Relaxed crystal structures

LiBa3Rh (P63/mmc), relaxed in r2SCAN+rVV10:
{"group": "P6_3/mmc", "cell": {"a": 8.709, "c": 6.436}, "sites": [["Li", "2c", "1/3", "2/3", 0.25], ["Rh", "2a", 0, 0, 0], ["Ba", "6h", 0.831, 0.662, 0.25]]}

LiBa3Pd (P63/mmc), relaxed in r2SCAN+rVV10:
{"group": "P6_3/mmc", "cell": {"a": 8.711, "c": 7.019}, "sites": [["Li", "2c", "1/3", "2/3", 0.25], ["Pd", "2a", 0, 0, 0], ["Ba", "6h", 0.8311, 0.6622, 0.25]]}

LiBa3Ru (P63/mmc), relaxed in r2SCAN+rVV10:
{"group": "P6_3/mmc", "cell": {"a": 9.497, "c": 5.082}, "sites": [["Li", "2c", "1/3", "2/3", 0.25], ["Ru", "2a", 0, 0, 0], ["Ba", "6h", 0.823, 0.646, 0.25]]}

NaBa3Ru (P63/mmc), relaxed in r2SCAN+rVV10:
{"group": "P6_3/mmc", "cell": {"a": 9.779, "c": 5.176}, "sites": [["Na", "2c", "1/3", "2/3", 0.25], ["Ru", "2a", 0, 0, 0], ["Ba", "6h", 0.8292, 0.6584, 0.25]]}

NaBa3Rh (P63/mmc), relaxed in r2SCAN+rVV10:
{"group": "P6_3/mmc", "cell": {"a": 8.846, "c": 6.694}, "sites": [["Na", "2c", "1/3", "2/3", 0.25], ["Rh", "2a", 0, 0, 0], ["Ba", "6h", 0.8355, 0.671, 0.25]]}

LiSr3Rh (P63/mmc), relaxed in r2SCAN+rVV10:
{"group": "P6_3/mmc", "cell": {"a": 8.391, "c": 6.291}, "sites": [["Li", "2c", "1/3", "2/3", 0.25], ["Rh", "2a", 0, 0, 0], ["Sr", "6h", 0.832, 0.664, 0.25]]}
